Relaxed structures from a DFT study of interstitial Hf in HfSi2 (Cmcm)

They can include metastable forms and reference structures, such as a clean host or a free molecule. Learned potentials proposed many of the starting structures, and made any amorphous part.

A periodic cell (Hf37Si72), relaxed in r2SCAN:
109
Lattice="10.9682 0 0 -5.4841 7.2948 10.9243 5.4841 -7.2948 10.9243" pbc="T T T"
Si 1.835 -0.897 2.662
Si 5.488 -0.757 2.724
Si 9.151 -0.757 2.724
Hf 7.319 1.554 2.726
Hf -0.004 1.523 2.772
Hf 3.674 1.523 2.772
Hf 3.682 -1.595 4.547
Hf 7.319 -1.551 4.547
Hf 10.956 -1.595 4.547
Si 1.835 0.418 4.551
Si 5.503 0.765 4.558
Si 9.135 0.765 4.558
Si 1.835 2.653 4.577
Si 3.67 -3.683 6.357
Si 7.319 -3.664 6.36
Si 10.969 -3.682 6.357
Si 1.835 -0.929 6.407
Si 5.489 -0.775 6.372
Si 9.149 -0.775 6.372
Hf 0.023 1.557 6.362
Hf 3.647 1.558 6.362
Hf 7.319 1.554 6.372
Si -1.849 3.66 6.405
Si 5.519 3.66 6.405
Si 1.835 3.713 6.663
Si 12.803 -3.663 8.163
Si 5.49 -3.649 8.165
Si 9.148 -3.65 8.165
Hf 3.66 -1.559 8.176
Hf 10.978 -1.56 8.176
Hf 7.319 -1.548 8.174
Si 1.835 0.744 8.174
Si 5.477 0.821 8.165
Si 9.162 0.821 8.165
Si 7.319 3.649 8.223
Si -0.025 3.66 8.24
Si 3.695 3.66 8.24
Si 5.43 -0.727 9.948
Si 9.209 -0.727 9.948
Hf 5.489 -5.759 9.991
Hf 9.149 -5.759 9.991
Hf 12.803 -5.753 10.018
Si 7.319 -3.651 9.997
Si 3.65 -3.648 9.989
Si 10.988 -3.648 9.989
Si 1.835 -0.783 10.009
Hf 0.015 1.546 10.009
Hf 3.655 1.546 10.009
Hf 7.319 1.527 10
Si -1.832 3.632 10.042
Si 1.835 3.646 10.038
Si 5.502 3.632 10.042
Si 0 6.539 10.03
Si 3.67 6.539 10.03
Si -3.649 6.552 10.037
Hf 7.32 -1.354 11.583
Si 5.41 -3.671 11.737
Si 9.227 -3.672 11.738
Si 10.969 -6.49 11.837
Si 14.638 -6.491 11.838
Si 12.803 -3.631 11.793
Hf 3.658 -1.533 11.819
Hf 10.98 -1.533 11.819
Si 1.835 0.787 11.819
Si 5.479 0.759 11.845
Si 9.159 0.759 11.845
Si 0.012 3.645 11.843
Si 3.659 3.645 11.843
Si 7.319 3.635 11.84
Hf -1.808 5.738 11.822
Hf 5.478 5.738 11.822
Hf 1.835 5.753 11.837
Si 7.319 -6.45 11.868
Hf 7.319 -3.266 13.487
Si 3.628 -3.633 13.631
Si 11.01 -3.633 13.63
Si 5.599 -0.882 13.645
Si 9.039 -0.883 13.645
Si 1.835 -0.754 13.638
Hf 0.011 1.535 13.65
Hf 3.66 1.536 13.65
Hf 7.319 1.537 13.643
Si -1.812 3.618 13.647
Si 5.483 3.618 13.647
Si 1.835 3.63 13.65
Si 5.5 0.721 15.45
Si 9.139 0.72 15.449
Si 5.283 -3.559 15.457
Si 9.355 -3.559 15.456
Si 12.803 -3.627 15.47
Hf 3.627 -1.502 15.481
Hf 11.011 -1.502 15.481
Si 1.835 0.788 15.474
Si 0.017 3.635 15.465
Si 3.654 3.635 15.465
Si 7.319 3.615 15.468
Hf 7.319 -1.507 15.699
Si 1.835 -0.762 17.306
Si 5.441 -0.749 17.349
Si 9.197 -0.749 17.349
Hf 0.009 1.532 17.284
Hf 3.662 1.532 17.284
Hf 7.319 1.523 17.296
Hf 3.645 -1.541 19.144
Hf 10.994 -1.541 19.144
Si 1.835 0.786 19.115
Si 5.484 0.805 19.129
Si 9.155 0.805 19.13
Hf 7.319 -1.49 19.18

A periodic cell (Hf37Si72), relaxed in r2SCAN:
109
Lattice="10.9682 0 0 -5.4841 7.2948 10.9243 5.4841 -7.2948 10.9243" pbc="T T T"
Si 1.829 -0.838 2.697
Si 5.48 -0.765 2.732
Si 9.157 -0.751 2.733
Hf 7.311 1.504 2.729
Hf 0.025 1.554 2.685
Hf 3.689 1.421 2.783
Hf 10.97 -1.553 4.548
Hf 7.322 -1.533 4.544
Si 9.182 0.825 4.54
Si 1.379 2.964 4.476
Hf 3.674 -1.57 4.56
Si 1.85 0.58 4.564
Si 5.505 0.77 4.584
Si 3.668 -3.65 6.358
Si 10.962 -3.654 6.355
Si 7.313 -3.647 6.351
Si 1.828 -0.876 6.398
Si 5.501 -0.791 6.383
Si 9.153 -0.749 6.363
Hf 0.045 1.528 6.383
Hf 7.338 1.538 6.386
Si -1.779 3.651 6.351
Hf 3.662 1.48 6.457
Si 5.566 3.623 6.485
Si 1.858 3.664 6.631
Si 9.148 -3.642 8.127
Si 5.482 -3.641 8.16
Si 12.82 -3.642 8.152
Hf 3.657 -1.546 8.194
Hf 7.316 -1.536 8.176
Hf 10.961 -1.542 8.18
Si 1.813 0.716 8.211
Si 5.5 0.794 8.193
Si 9.159 0.799 8.191
Si 7.391 3.65 8.194
Si -0.026 3.657 8.22
Si 3.703 3.649 8.276
Hf 9.146 -5.82 9.906
Si 7.302 -3.659 9.937
Si 11.015 -3.674 9.928
Hf 5.496 -5.777 9.987
Hf 12.809 -5.757 9.996
Si 3.651 -3.652 9.99
Si 1.808 -0.831 10.029
Si 9.138 -0.761 9.998
Si 5.447 -0.715 9.993
Hf 0.007 1.546 10.018
Hf 3.634 1.543 10.02
Hf 7.318 1.561 10.001
Si -1.825 3.65 10.045
Si 1.824 3.65 10.044
Si 5.501 3.644 10.039
Si -3.651 6.502 10.024
Si 0.008 6.517 10.019
Si 3.664 6.523 10.019
Si 9.231 -3.798 11.484
Si 5.524 -3.663 11.653
Hf 7.211 -1.432 11.725
Si 7.35 -6.497 11.828
Si 10.959 -6.502 11.816
Si 14.633 -6.51 11.827
Si 12.767 -3.657 11.803
Hf 3.664 -1.551 11.832
Hf 10.914 -1.586 11.832
Si 1.811 0.733 11.836
Si 9.128 0.826 11.804
Si 5.46 0.9 11.799
Si 0.008 3.656 11.847
Si 3.648 3.665 11.84
Si 7.317 3.666 11.841
Hf -1.816 5.746 11.831
Hf 1.833 5.763 11.842
Hf 5.481 5.754 11.832
Si 3.496 -3.697 13.648
Hf 8.398 -3.099 13.639
Si 1.797 -0.821 13.646
Si 5.468 -0.517 13.648
Si 11.023 -3.718 13.664
Si 9.076 -0.631 13.657
Hf -0.004 1.543 13.656
Hf 3.629 1.564 13.654
Hf 7.305 1.584 13.657
Si -1.821 3.644 13.655
Si 1.825 3.654 13.652
Si 5.465 3.656 13.651
Si 5.707 -2.877 13.913
Hf 3.672 -1.543 15.424
Si 12.796 -3.66 15.493
Hf 10.935 -1.575 15.483
Si 1.824 0.713 15.47
Si 9.136 0.82 15.509
Si 5.465 0.865 15.521
Si 0.014 3.652 15.47
Si 3.645 3.663 15.471
Si 7.315 3.658 15.477
Hf 7.286 -1.42 15.621
Si 9.281 -3.737 15.837
Si 1.825 -0.842 17.284
Si 5.441 -0.785 17.309
Si 9.166 -0.755 17.335
Hf 0.014 1.542 17.291
Hf 3.635 1.537 17.288
Hf 7.317 1.56 17.316
Hf 3.652 -1.538 19.139
Hf 10.983 -1.545 19.142
Si 1.809 0.723 19.089
Si 5.495 0.764 19.099
Si 9.156 0.802 19.125
Hf 7.316 -1.514 19.16
